Relaxed point defects in TeSeSCa3 (Imm2)

Each is one defect in a periodic cell, named by the atoms that it adds and removes. Nearby atoms may have rearranged, and its site needn't be the most stable one. Unless it was free, the lattice is the bulk crystal's, which may come from another functional.

S in place of one Ca atom (Ca23S9Se8Te8, charge +4), loosely relaxed in r2SCAN+rVV10:
48
Lattice="-8.4129 6.0252 0 8.4129 6.0252 0 0 0 -12.7057" pbc="T T T"
Ca -0.01 9.039 -12.598
Ca -4.052 9.04 -12.471
Ca 4.03 9.04 -12.471
Ca -0.009 3.014 -12.341
S -2.19 3.013 -10.57
S 2.176 3.014 -10.573
S -2.076 9.039 -10.55
S 2.057 9.039 -10.551
Ca -6.311 6.01 -10.467
Ca -2.115 6.046 -10.466
Ca 2.103 6.042 -10.469
Ca 6.299 6.007 -10.466
Ca -0.007 3.014 -8.838
Ca -4.187 9.037 -8.684
Ca 4.165 9.037 -8.685
Ca -0.011 9.038 -8.617
Se -0.003 0.013 -8.462
Se -0.003 6.012 -8.463
Se -4.211 6.022 -8.417
Se 4.203 6.027 -8.417
Ca -6.327 6.008 -6.308
Ca -2.089 6.037 -6.31
Ca 2.087 6.038 -6.31
Ca 6.326 6.01 -6.308
Te -2.227 9.035 -6.321
Te 2.204 9.035 -6.323
Te 1.435 3.009 -6.065
Te -1.414 3.011 -6.048
S -4.206 6.018 -4.287
S 4.207 6.031 -4.287
S 0 6.225 -4.322
S 0 11.848 -4.32
Ca -0.008 9.039 -4.11
Ca -4.171 3.013 -4.047
Ca 4.155 3.013 -4.041
S -0.001 3.028 -3.189
Ca -6.35 5.909 -2.416
Ca 6.345 5.907 -2.416
Ca -2.07 6.145 -2.414
Ca 2.065 6.143 -2.414
Se -2.169 9.038 -2.063
Se 2.154 9.039 -2.063
Se -1.858 3.013 -1.963
Se 1.856 3.014 -1.952
Te -0.004 0.029 -0.074
Te -4.212 6.026 -0.123
Te -0.004 5.999 -0.073
Te 4.205 6.03 -0.123

S in place of one Ca atom (Ca23S9Se8Te8, charge -2), relaxed in r2SCAN+rVV10:
48
Lattice="-8.4129 6.0252 0 8.4129 6.0252 0 0 0 -12.7057" pbc="T T T"
Ca -0.261 2.999 -12.665
Te 4.184 6.014 -12.688
Te -0.019 12.025 -12.702
Te -4.264 6.026 -12.646
Ca 4.059 9.028 -12.577
Ca -0.006 9.019 -12.515
S -2.372 2.996 -10.683
S 2.711 3.115 -10.552
S 2.051 8.934 -10.561
S -2.106 9.039 -10.567
Ca -2.085 5.852 -10.352
Ca 6.326 6.165 -10.358
Ca 2.01 5.89 -10.334
Ca -6.452 6.407 -10.304
S 0.664 2.986 -10.133
Ca 4.168 9.039 -8.652
Ca -0.003 9.024 -8.648
Ca -4.029 9.047 -8.458
Se -4.24 6.031 -8.385
Se 4.196 6.034 -8.365
Se -0.051 6.169 -8.333
Se -0.05 11.874 -8.334
Te -2.086 3.014 -6.379
Te 2.074 3.004 -6.379
Ca -6.372 6.043 -6.261
Ca -2.1 5.995 -6.255
Ca 2.041 5.993 -6.263
Ca 6.319 6.056 -6.252
Te 2.097 9.032 -6.314
Te -2.055 9.035 -6.201
S -4.239 6.027 -4.195
S -0.022 6.018 -4.182
S 4.178 6.012 -4.197
S 8.397 6.024 -4.184
Ca -0.015 3.011 -4.132
Ca 4.134 3.007 -4.087
Ca 4.2 9.032 -4.13
Ca 0.039 9.028 -4.044
Ca -6.323 6.034 -2.281
Ca -2.154 6.01 -2.291
Ca 2.09 6.002 -2.285
Ca 6.273 6.026 -2.301
Se -2.18 3.007 -2.119
Se -2.076 9.028 -2.098
Se 2.081 9.031 -2.056
Se 2.057 3.004 -2.024
Te -0.03 6.013 -0.002
Ca -4.04 9.031 -0.004

S in place of one Ca atom (Ca23S9Se8Te8, charge -4), relaxed in r2SCAN+rVV10:
48
Lattice="-8.4129 6.0252 0 8.4129 6.0252 0 0 0 -12.7057" pbc="T T T"
Ca -3.974 9.096 -12.695
Ca 3.966 9.097 -12.696
Ca -0.002 9.025 -12.526
Ca -0.004 3.025 -12.134
S -2.671 3.282 -10.804
S 2.664 3.281 -10.804
S -2.025 8.87 -10.594
S 2.021 8.869 -10.595
Ca -2.134 5.955 -10.411
Ca 2.129 5.955 -10.409
Ca -6.536 6.61 -10.2
Ca 6.533 6.609 -10.201
S -0.003 2.331 -9.616
Ca -4.308 3.114 -8.691
Ca 4.302 3.114 -8.692
Ca -0.001 8.837 -8.66
Se -0.004 6 -8.38
Se -4.248 6.092 -8.381
Se 4.246 6.091 -8.381
Se -0.003 11.536 -8.176
Te -2.099 2.982 -6.371
Te 2.095 2.979 -6.366
Ca -6.353 6.003 -6.26
Ca -2.076 5.957 -6.298
Ca 2.071 5.956 -6.301
Ca 6.35 6.006 -6.256
Te -2.139 8.974 -6.284
Te 2.135 8.971 -6.281
S -4.221 5.993 -4.201
S -0.001 6.02 -4.207
S 4.214 5.993 -4.201
S 0.001 12.045 -4.199
Ca -4.16 2.999 -4.091
Ca -0.005 3.028 -4.122
Ca 4.16 3 -4.092
Ca -0.004 9.011 -4.128
Ca -2.14 5.985 -2.28
Ca 2.135 5.986 -2.278
Ca -6.328 6.074 -2.29
Ca 6.326 6.073 -2.293
Se -2.095 3.029 -2.076
Se 2.089 3.031 -2.08
Se -2.038 9.033 -2.139
Se 2.033 9.033 -2.141
Te -0.002 6.003 -0.021
Te -4.3 6.098 -0.004
Te 4.296 6.101 -0.004
Te -0.001 12.025 -0.006

S in place of one Ca atom (Ca23S9Se8Te8, charge +1, atomic moments summing to 0.6 μB), relaxed in r2SCAN+rVV10:
48
Lattice="-8.4129 6.0252 0 8.4129 6.0252 0 0 0 -12.7057" pbc="T T T"
Ca -0.02 3.018 -12.677
Te -4.175 6.025 -12.684
Te 4.165 6.016 -12.697
Ca -4.198 9.031 -12.626
Ca -0.026 9.046 -12.625
Ca 4.158 9.035 -12.594
S 2.116 3.004 -10.584
S -2.082 9.051 -10.584
S 2.077 9.052 -10.577
S -2.104 3.005 -10.527
Ca -6.308 6.045 -10.453
Ca 6.317 6.043 -10.459
Ca -2.071 6.014 -10.446
Ca 2.079 6.009 -10.448
Ca 0.041 3.017 -8.702
Ca -4.159 9.037 -8.727
Ca 4.154 9.032 -8.745
Ca 0.008 9.055 -8.662
Se 0.002 0.027 -8.402
Se -4.14 5.984 -8.412
Se 0.001 6.027 -8.408
Se 4.184 6.058 -8.429
Te 2.145 3.045 -6.366
Ca 6.181 6.018 -6.34
Ca -6.188 6.056 -6.332
Te -2.079 9.082 -6.335
Te 2.163 9.086 -6.332
Ca -2.069 6.074 -6.23
Ca 2.076 6.059 -6.235
Te -1.864 3.005 -6.055
S -0.056 2.454 -4.352
S -0.009 0.368 -4.313
S 0.002 6.07 -4.255
S -4.199 6.034 -4.239
S 4.207 6.048 -4.237
Ca 4.214 3.02 -4.053
Ca 0.005 8.79 -4.07
Ca 4.176 9.046 -3.979
Ca -2.076 5.946 -2.327
Ca 2.067 5.939 -2.336
Ca -6.241 6.075 -2.259
Ca 6.242 6.094 -2.258
Se 2.089 2.974 -2.108
Se -2.086 9.078 -2.091
Se 2.047 9.074 -2.069
Se -2.201 3.011 -1.977
Te 0.003 0.007 -0.015
Te 0.002 6.032 -0.003

S in place of one Ca atom (Ca23S9Se8Te8, charge +3, atomic moments summing to 0.7 μB), relaxed in r2SCAN+rVV10:
48
Lattice="-8.4129 6.0252 0 8.4129 6.0252 0 0 0 -12.7057" pbc="T T T"
Ca -0.007 9.038 -12.598
Ca -4.06 9.04 -12.475
Ca 4.044 9.04 -12.475
Ca -0.006 3.013 -12.391
S -2.173 3.014 -10.576
S 2.163 3.014 -10.578
Ca -6.307 6.007 -10.469
Ca -2.116 6.046 -10.47
Ca 2.106 6.045 -10.47
Ca 6.297 6.007 -10.469
S -2.082 9.039 -10.548
S 2.068 9.039 -10.548
Ca -0.005 3.014 -8.85
Ca -4.194 9.038 -8.699
Ca 4.181 9.038 -8.701
Ca -0.007 9.038 -8.618
Se -0.005 0.012 -8.467
Se -0.005 6.015 -8.467
Se -4.21 6.024 -8.412
Se 4.203 6.026 -8.412
Ca -6.342 6.001 -6.295
Ca -2.078 6.048 -6.295
Ca 2.072 6.048 -6.296
Ca 6.336 6.001 -6.293
Te -2.247 9.038 -6.339
Te 2.231 9.037 -6.341
Te -1.423 3.012 -6.07
Te 1.423 3.012 -6.073
S -4.21 6.022 -4.278
S 4.202 6.026 -4.278
S -0.002 6.257 -4.306
S -0.002 11.819 -4.304
Ca -0.007 9.039 -4.12
Ca -4.17 3.012 -4.047
Ca 4.159 3.012 -4.044
S -0.004 3.025 -3.209
Ca -6.359 5.927 -2.391
Ca 6.352 5.926 -2.393
Ca -2.062 6.123 -2.391
Ca 2.054 6.123 -2.39
Se -2.172 9.038 -2.066
Se 2.161 9.038 -2.068
Se -1.9 3.011 -1.999
Se 1.894 3.011 -1.995
Te -4.211 6.027 -0.101
Te 4.204 6.028 -0.101
Te -0.005 0.017 -0.045
Te -0.004 6.008 -0.045

S in place of one Ca atom (Ca23S9Se8Te8, charge -1, atomic moments summing to 0.6 μB), loosely relaxed in r2SCAN+rVV10:
48
Lattice="-8.4129 6.0252 0 8.4129 6.0252 0 0 0 -12.7057" pbc="T T T"
Te -0.062 6.046 -12.701
Te 4.169 6.023 -12.677
Te 8.379 6.044 -12.679
Te -4.285 6.06 -12.646
Ca 4.17 9.048 -12.626
Ca -0.028 9.051 -12.571
Ca -0.053 3.031 -12.324
S 2.404 3.61 -10.904
S -2.303 3.027 -10.655
S -2.121 9.017 -10.583
S 2.058 9.049 -10.553
Ca -2.11 5.923 -10.368
Ca 6.308 6.16 -10.354
Ca 2.025 6.277 -10.359
Ca -6.378 5.802 -10.332
S 1.277 2.353 -9.661
Ca 4.101 2.979 -8.723
Ca -4.158 3.011 -8.617
Ca -0.093 9.005 -8.603
Se -4.229 6.003 -8.378
Se 4.168 6.036 -8.383
Se -0.039 6.11 -8.376
Se -0.073 11.871 -8.327
Te -2.033 3.005 -6.356
Te 1.971 3.01 -6.407
Ca -6.377 6.009 -6.258
Ca -2.108 6.001 -6.258
Ca 2.028 6.035 -6.269
Te -2.223 9.028 -6.332
Te 2.115 9.032 -6.327
Ca 6.278 6.033 -6.244
S -4.255 6.043 -4.204
S -0.032 6.037 -4.202
S 4.157 5.999 -4.204
S 8.384 6.017 -4.198
Ca -4.19 3.009 -4.086
Ca 4.16 3.011 -4.068
Ca -0.015 9.038 -4.123
Ca -0.05 3.011 -4.042
Ca -6.348 6.035 -2.284
Ca -2.151 6.009 -2.296
Ca 2.066 6.018 -2.283
Ca 6.274 6.054 -2.297
Se 2.076 3.01 -2.059
Se -2.073 9.049 -2.123
Se 2.064 9.042 -2.075
Se -2.126 3.021 -2.024
Ca -4 9.035 -0.015

S in place of one Ca atom (Ca23S9Se8Te8, charge -3, atomic moments summing to 0.6 μB), relaxed in r2SCAN+rVV10:
48
Lattice="-8.4129 6.0252 0 8.4129 6.0252 0 0 0 -12.7057" pbc="T T T"
Ca -4.056 9.106 -12.678
Ca 4.047 9.106 -12.68
Ca -0.001 9.019 -12.543
Ca -0.008 2.987 -12.066
S 2.508 3.244 -10.768
S -2.518 3.252 -10.775
S -2.063 8.97 -10.592
S 2.06 8.953 -10.593
Ca -2.133 6.001 -10.427
Ca 2.128 5.999 -10.425
Ca -6.441 6.425 -10.308
Ca 6.429 6.392 -10.32
S -0.032 1.954 -9.395
Ca -4.241 3.096 -8.679
Ca 4.24 3.098 -8.675
Ca 0 8.852 -8.683
Se -0.002 5.999 -8.427
Se -4.238 6.09 -8.398
Se 4.236 6.088 -8.397
Se 0.01 11.601 -8.2
Te -2.095 3.017 -6.358
Te 2.089 3.011 -6.362
Ca -2.068 5.99 -6.299
Ca 2.066 5.987 -6.3
Te -2.125 9.015 -6.317
Te 2.124 9.012 -6.318
Ca -6.309 6.042 -6.237
Ca 6.318 6.048 -6.245
S 0 0.01 -4.21
S -4.206 6.021 -4.209
S -0.002 6.047 -4.217
S 4.205 6.019 -4.212
Ca -4.17 3.016 -4.088
Ca -0.002 3.038 -4.101
Ca 4.167 3.02 -4.091
Ca -0.002 9.037 -4.118
Ca -2.123 6.003 -2.286
Ca 2.118 6.004 -2.289
Ca -6.319 6.085 -2.307
Ca 6.317 6.082 -2.307
Se -2.096 3.037 -2.06
Se 2.093 3.04 -2.063
Se -2.055 9.047 -2.118
Se 2.049 9.047 -2.118
Te -0.001 5.981 -0.005
Te -4.279 6.101 -0.007
Te 4.27 6.099 -0.01
Te 0.002 12.036 -0.034

Se in place of one Ca atom (Ca23S8Se9Te8, charge +2), relaxed in r2SCAN+rVV10:
48
Lattice="-8.4129 6.0252 0 8.4129 6.0252 0 0 0 -12.7057" pbc="T T T"
Ca -0.016 3.004 -12.601
Ca -0.015 9.031 -12.607
Ca -4.152 9.017 -12.547
Ca 4.116 9.02 -12.546
S -2.143 3.002 -10.566
S 2.115 3.002 -10.567
S -2.11 9.038 -10.57
S 2.083 9.037 -10.568
Ca -6.329 6.031 -10.455
Ca 2.07 6.012 -10.452
Ca 6.305 6.032 -10.451
Ca -2.097 6.012 -10.449
Ca -0.014 3.017 -8.698
Ca -4.18 9.036 -8.688
Ca -0.014 9.045 -8.659
Ca 4.155 9.038 -8.69
Se -0.01 0.025 -8.411
Se -4.198 6.026 -8.418
Se -0.012 6.02 -8.421
Se 4.169 6.028 -8.418
Ca -6.238 6.045 -6.324
Ca 6.213 6.045 -6.325
Ca -2.123 6.065 -6.274
Ca 2.096 6.065 -6.271
Te -2.107 9.084 -6.319
Te 2.083 9.083 -6.322
Te -1.984 3.036 -6.183
Te 1.962 3.036 -6.187
S -0.011 0.444 -4.257
S -0.015 5.958 -4.257
Se -0.015 2.775 -4.173
S -4.222 6.03 -4.245
S 4.199 6.031 -4.244
Ca -0.012 8.74 -4.067
Ca -4.189 9.036 -4.056
Ca 4.164 9.036 -4.059
Ca -6.278 6.016 -2.293
Ca -2.112 5.984 -2.332
Ca 2.083 5.983 -2.334
Ca 6.256 6.015 -2.294
Se -1.981 2.977 -2.211
Se 1.957 2.977 -2.206
Se -2.099 9.04 -2.078
Se 2.074 9.04 -2.079
Te -4.198 6.003 -0.025
Te -0.014 6.013 -0.018
Te 4.175 6.006 -0.025
Te 8.399 6.021 -0.025

Se in place of one Ca atom (Ca23S8Se9Te8, charge -2), relaxed in r2SCAN+rVV10:
48
Lattice="-8.4129 6.0252 0 8.4129 6.0252 0 0 0 -12.7057" pbc="T T T"
Te -4.244 6.024 -12.658
Te 4.187 6.018 -12.674
Ca -4.048 9.034 -12.673
Ca 4.059 9.032 -12.582
Ca 0 9.028 -12.519
S -2.381 3.003 -10.669
S -2.082 9.038 -10.565
S 2.06 8.983 -10.562
S 2.68 3.053 -10.53
Ca -2.064 5.863 -10.351
Ca 6.349 6.165 -10.353
Ca 2.002 5.844 -10.332
Ca -6.429 6.319 -10.319
Se 0.441 3.013 -10.07
Ca 0.005 9.032 -8.647
Ca 4.159 9.036 -8.636
Ca -4.025 9.041 -8.471
Se -4.224 6.022 -8.384
Se 4.199 6.031 -8.374
Se -0.042 6.201 -8.315
Se -0.037 11.864 -8.32
Te -2.082 3.011 -6.386
Te 2.086 3.007 -6.371
Ca -6.362 6.043 -6.26
Ca -2.096 5.995 -6.254
Ca 2.049 5.998 -6.26
Ca 6.322 6.053 -6.254
Te 2.092 9.034 -6.304
Te -2.057 9.036 -6.202
S -4.234 6.03 -4.197
S -0.015 6.019 -4.183
S 4.181 6.015 -4.198
S 8.401 6.026 -4.185
Ca -0.013 3.011 -4.144
Ca 4.144 3.01 -4.086
Ca 4.2 9.034 -4.137
Ca 0.031 9.032 -4.039
Ca -6.315 6.035 -2.285
Ca -2.148 6.021 -2.299
Ca 2.098 6.007 -2.286
Ca 6.272 6.021 -2.303
Se -2.186 3.009 -2.132
Se -2.085 9.033 -2.087
Se 2.085 9.034 -2.061
Se 2.065 3.008 -2.037
Ca -0.236 3.006 -0.042
Te -0.027 6.025 -0.013
Te -0.017 12.032 -0.006

Se in place of one Ca atom (Ca23S8Se9Te8, charge -4), relaxed in r2SCAN+rVV10:
48
Lattice="-8.4129 6.0252 0 8.4129 6.0252 0 0 0 -12.7057" pbc="T T T"
Ca -0.004 9.018 -12.518
Ca -0.002 3.022 -12.19
S -2.697 3.255 -10.837
S 2.691 3.253 -10.838
S -2.027 8.857 -10.593
S 2.02 8.859 -10.593
Ca -2.108 5.913 -10.401
Ca 2.106 5.915 -10.4
Ca -6.512 6.583 -10.226
Ca 6.509 6.584 -10.229
Se -0.001 2.451 -9.497
Ca -4.299 3.095 -8.696
Ca 4.293 3.096 -8.695
Ca -0.003 8.839 -8.666
Se -4.244 6.084 -8.389
Se 4.241 6.083 -8.387
Se -0.003 6.027 -8.342
Se -0.003 11.536 -8.197
Te -2.122 3 -6.341
Te 2.118 2.997 -6.339
Ca -6.357 6.019 -6.273
Ca -2.079 5.975 -6.286
Ca 2.074 5.973 -6.288
Ca 6.353 6.022 -6.272
Te -2.145 8.99 -6.284
Te 2.139 8.987 -6.283
S -4.22 6.004 -4.195
S 0 6.028 -4.199
S 4.215 6.004 -4.195
S 8.41 6.024 -4.205
Ca -4.169 3.005 -4.077
Ca -0.002 3.03 -4.121
Ca 4.166 3.007 -4.077
Ca -0.003 9.019 -4.142
Ca -2.138 5.986 -2.28
Ca 2.134 5.986 -2.278
Ca -6.328 6.077 -2.295
Ca 6.323 6.075 -2.293
Se -2.089 3.028 -2.069
Se 2.085 3.03 -2.069
Se -2.022 9.034 -2.147
Se 2.017 9.034 -2.147
Te -0.001 6 -0.026
Te -4.294 6.086 -0.007
Te 4.287 6.083 -0.008
Ca -3.947 9.08 -0.007
Ca 3.941 9.078 -0.006
Te 0.001 12.023 -0.002

Se in place of one Ca atom (Ca23S8Se9Te8, charge +1, atomic moments summing to 0.6 μB), relaxed in r2SCAN+rVV10:
48
Lattice="-8.4129 6.0252 0 8.4129 6.0252 0 0 0 -12.7057" pbc="T T T"
Te 4.182 6.027 -12.694
Ca 0.043 3.011 -12.632
Ca -4.157 9.025 -12.57
Ca 0.008 9.039 -12.614
Ca 4.162 9.026 -12.6
S -2.13 3.004 -10.606
S -2.106 9.045 -10.566
S 2.079 9.044 -10.593
S 2.102 3.005 -10.534
Ca -6.333 6.043 -10.461
Ca 2.06 6.01 -10.451
Ca -2.089 6.01 -10.443
Ca 6.305 6.043 -10.446
Ca -0.049 3.017 -8.696
Ca -4.189 9.035 -8.694
Ca 4.151 9.041 -8.721
Ca -0.024 9.052 -8.672
Se -0.009 0.02 -8.408
Se -0.009 6.031 -8.415
Se 4.142 5.998 -8.426
Se -4.21 6.057 -8.437
Te -2.18 3.041 -6.407
Ca -6.221 6.039 -6.33
Ca -2.098 6.04 -6.253
Ca 2.078 6.058 -6.252
Ca 6.2 6.064 -6.329
Te -2.141 9.078 -6.324
Te 2.051 9.079 -6.339
Te 1.904 3.02 -6.137
S -0.029 0.33 -4.268
Se -0.037 2.604 -4.204
S -4.22 6.039 -4.24
S -0.011 6.031 -4.249
S 4.194 6.037 -4.243
Ca -0.009 8.784 -4.069
Ca 4.185 9.042 -4.09
Ca 4.212 3.016 -4.009
Ca 2.082 5.946 -2.324
Ca -2.091 5.973 -2.339
Ca 6.238 6.023 -2.276
Ca -6.262 6.079 -2.269
Se -2.017 2.964 -2.178
Se -2.062 9.05 -2.072
Se 2.092 9.058 -2.09
Se 2.207 3.007 -1.956
Te -4.171 5.997 0
Te -0.017 6.022 -0.018
Te 8.396 6.026 -0.024

Se in place of one Ca atom (Ca23S8Se9Te8, charge -1, atomic moments summing to 0.6 μB), loosely relaxed in r2SCAN+rVV10:
48
Lattice="-8.4129 6.0252 0 8.4129 6.0252 0 0 0 -12.7057" pbc="T T T"
Te -4.215 6.03 -12.672
Te 0.002 5.997 -12.679
Te 4.188 6.015 -12.672
Ca -4.108 9.034 -12.658
Te -0.002 12.034 -12.7
Ca 4.078 9.036 -12.618
Ca -0.033 9.022 -12.547
S -2.405 3.015 -10.656
S -2.116 9.043 -10.564
S 2.066 9.038 -10.564
S 2.512 3.027 -10.503
Ca -2.082 5.904 -10.362
Ca -6.337 6.063 -10.369
Ca 6.326 6.142 -10.38
Ca 2.074 6.008 -10.343
Se 0.303 2.921 -9.936
Ca -0.017 9.037 -8.651
Ca 4.176 9.044 -8.602
Ca -4.077 9.046 -8.49
Se -4.207 6.028 -8.375
Se 4.215 6.037 -8.37
Se -0.01 6.156 -8.374
Se -0.008 11.947 -8.378
Te -2.065 3.016 -6.391
Te 2.079 3.016 -6.368
Te -2.053 9.047 -6.251
Te 2.075 9.046 -6.32
Ca -2.085 5.997 -6.239
Ca 2.072 6.002 -6.25
Ca -6.328 6.058 -6.241
Ca 6.318 6.066 -6.23
S -4.216 6.031 -4.21
S -0.005 6.028 -4.183
S 4.189 6.022 -4.21
S 8.409 6.025 -4.187
Ca -4.2 3.012 -4.136
Ca -0.01 3.013 -4.134
Ca 4.155 3.013 -4.09
Ca 0.015 9.038 -4.044
Ca -6.306 6.035 -2.293
Ca -2.127 6.018 -2.302
Ca 2.102 6.008 -2.291
Ca 6.282 6.023 -2.306
Se -2.166 3.007 -2.11
Se -2.096 9.031 -2.069
Se 2.079 9.033 -2.067
Se 2.066 3.009 -2.039
Ca -0.203 2.987 -0.012

Se in place of one Ca atom (Ca23S8Se9Te8, charge -3, atomic moments summing to 0.6 μB), relaxed in r2SCAN+rVV10:
48
Lattice="-8.4129 6.0252 0 8.4129 6.0252 0 0 0 -12.7057" pbc="T T T"
Te -4.282 6.061 -12.685
Te 4.275 6.056 -12.697
Ca -4.008 9.062 -12.666
Ca 3.995 9.057 -12.697
Ca 0.013 9.017 -12.523
Ca 0.027 3.016 -12.343
S -2.593 3.242 -10.812
S 2.57 3.182 -10.76
S 2.058 8.887 -10.59
S -2.029 8.956 -10.58
Ca 2.106 5.936 -10.387
Ca -2.092 5.97 -10.392
Ca 6.461 6.359 -10.294
Ca -6.5 6.531 -10.263
Se -0.306 2.534 -9.588
Ca -4.264 3.074 -8.672
Ca 4.286 3.082 -8.667
Ca 0.026 8.896 -8.656
Se -4.237 6.077 -8.403
Se 0.006 6.063 -8.356
Se 4.252 6.07 -8.389
Se 0.053 11.639 -8.231
Te 2.083 2.989 -6.384
Te -2.125 3.014 -6.328
Ca -2.072 5.991 -6.283
Ca 2.076 5.977 -6.283
Ca 6.366 6.044 -6.266
Te -2.124 9.019 -6.299
Te 2.145 8.997 -6.282
Ca -6.317 6.015 -6.248
S -8.404 6.021 -4.202
S -4.207 6.016 -4.193
S 0.003 6.026 -4.198
S 4.213 5.999 -4.199
Ca -4.165 3 -4.067
Ca -0.005 3.024 -4.115
Ca 4.168 3.008 -4.1
Ca -0.003 9.019 -4.116
Ca -2.128 5.994 -2.275
Ca 2.128 5.99 -2.283
Ca -6.31 6.065 -2.297
Ca 6.321 6.052 -2.301
Se 2.095 3.023 -2.066
Se -2.05 9.029 -2.114
Se 2.042 9.031 -2.119
Se -2.084 3.015 -2.047
Te 0.003 6.002 -0.002
Te 0.014 12.022 -0.007

Te in place of one Ca atom (Ca23S8Se8Te9, charge +2), loosely relaxed in r2SCAN+rVV10:
48
Lattice="-8.4129 6.0252 0 8.4129 6.0252 0 0 0 -12.7057" pbc="T T T"
Te 0.002 3.007 -12.644
Ca -4.164 9.037 -12.603
Ca 0 9.039 -12.621
Ca 4.163 9.034 -12.603
S -1.995 3.012 -10.698
S 1.991 3.01 -10.697
S -2.091 9.036 -10.603
S 2.089 9.036 -10.601
Ca -6.297 5.983 -10.419
Ca 6.292 5.982 -10.418
Ca -2.122 6.066 -10.417
Ca 2.124 6.068 -10.417
Ca -0.002 9.037 -8.657
Ca -0.003 3.01 -8.648
Ca -4.181 9.037 -8.641
Ca 4.181 9.035 -8.642
Se -0.002 0.005 -8.44
Se -4.209 6.023 -8.43
Se 0 6.015 -8.441
Se 4.209 6.023 -8.427
Te -2.119 3.01 -6.353
Te 2.116 3.01 -6.356
Te -2.105 9.036 -6.354
Te 2.102 9.035 -6.354
Ca -6.331 6.021 -6.263
Ca -2.086 6.024 -6.261
Ca 2.086 6.024 -6.263
Ca 6.329 6.022 -6.262
S 0 0.011 -4.22
S -4.211 6.024 -4.227
S 0.002 6.009 -4.22
S 4.207 6.023 -4.228
Ca -0.001 3.011 -4.124
Ca -4.183 9.036 -4.112
Ca -0.002 9.038 -4.098
Ca 4.183 9.035 -4.11
Ca -6.294 5.99 -2.342
Ca 6.29 5.991 -2.344
Ca -2.124 6.057 -2.347
Ca 2.125 6.057 -2.344
Se -2.092 9.035 -2.054
Se 2.091 9.036 -2.055
Se -2.004 3.012 -1.964
Se 2.005 3.01 -1.967
Te -0.002 0.06 -0.001
Te -4.207 6.022 -0.007
Te -0.005 5.962 -0.002
Te 4.208 6.022 -0.004

Te in place of one Ca atom (Ca23S8Se8Te9, charge -2), loosely relaxed in r2SCAN+rVV10:
48
Lattice="-8.4129 6.0252 0 8.4129 6.0252 0 0 0 -12.7057" pbc="T T T"
Ca 4.252 3.045 -12.677
Te 4.245 6.074 -12.69
Ca 4.05 9.08 -12.68
Ca 0.042 9.017 -12.565
Ca -0.005 2.997 -12.378
S -2.417 3.605 -10.87
S 2.372 3.078 -10.712
S -2.065 8.997 -10.569
S 2.124 9.002 -10.571
Ca 6.322 5.707 -10.421
Ca 2.089 5.924 -10.39
Ca -6.347 6.237 -10.389
Ca -2.069 6.215 -10.384
Te -0.888 2.191 -9.416
Ca -4.072 3.01 -8.68
Ca 4.146 3.016 -8.606
Ca 0.076 8.937 -8.618
Se 4.204 5.996 -8.399
Se -4.207 6.071 -8.39
Se 0.018 6.082 -8.387
Se 0.128 11.779 -8.285
Te 2.022 3.005 -6.354
Ca -2.047 6.044 -6.28
Ca 2.086 5.998 -6.27
Ca 6.358 6.106 -6.294
Te 2.167 9.028 -6.311
Te -2.121 9.076 -6.328
Te -2.172 3.085 -6.153
Ca -6.237 6.042 -6.206
S 0.009 0.007 -4.213
S 4.212 6.022 -4.203
S -4.193 6.064 -4.18
S 0.008 6.065 -4.202
Ca -0.006 3.034 -4.063
Ca 4.166 3.03 -4.103
Ca -0.003 9.055 -4.119
Ca 4.202 9.03 -3.997
Ca -2.098 6.02 -2.29
Ca 2.115 6.016 -2.306
Ca 6.322 6.043 -2.314
Ca -6.307 6.077 -2.31
Se -2.076 9.048 -2.089
Se 2.044 9.051 -2.085
Se -2.087 3.01 -2.006
Se 2.085 3.041 -2.046
Te 0.032 6.026 -0.009
Te -4.226 6.076 -0.01
Te 0.02 12.008 -0.033

Te in place of one Ca atom (Ca23S8Se8Te9, charge -4), loosely relaxed in r2SCAN+rVV10:
48
Lattice="-8.4129 6.0252 0 8.4129 6.0252 0 0 0 -12.7057" pbc="T T T"
Ca -0.002 9.007 -12.512
Ca 0.002 3.011 -12.321
S -2.738 3.189 -10.897
S 2.73 3.191 -10.9
S -2.018 8.837 -10.594
S 2.013 8.837 -10.593
Ca -2.043 5.82 -10.367
Ca 2.039 5.823 -10.366
Ca -6.46 6.535 -10.283
Ca 6.458 6.537 -10.282
Te -0.001 2.656 -9.358
Ca -0.002 8.876 -8.673
Ca -4.135 9.085 -8.707
Ca 4.128 9.084 -8.706
Se -4.233 6.063 -8.399
Se 4.23 6.063 -8.398
Se -0.006 6.116 -8.248
Se -0.004 11.575 -8.244
Te -2.167 3.034 -6.266
Te 2.161 3.033 -6.263
Ca -2.097 6.009 -6.252
Ca 2.089 6.008 -6.255
Ca -6.362 6.054 -6.295
Ca 6.357 6.054 -6.292
Te -2.156 9.027 -6.295
Te 2.154 9.027 -6.293
S -0.001 0.011 -4.211
S -4.227 6.029 -4.189
S 0 6.041 -4.185
S 4.22 6.029 -4.189
Ca -0.003 9.032 -4.168
Ca -0.004 3.037 -4.114
Ca -4.192 3.015 -4.042
Ca 4.191 3.019 -4.044
Ca -2.137 5.982 -2.285
Ca 2.133 5.983 -2.282
Ca -6.321 6.077 -2.296
Ca 6.317 6.076 -2.296
Se -1.994 9.037 -2.152
Se 1.99 9.036 -2.154
Se -2.084 3.019 -2.058
Se 2.079 3.02 -2.061
Te -4.268 6.047 -0.007
Te -0.002 6.001 -0.035
Te 4.265 6.046 -0.007
Ca -3.903 9.04 -0.034
Ca 3.897 9.04 -0.034
Te -0.001 12.011 -0.004
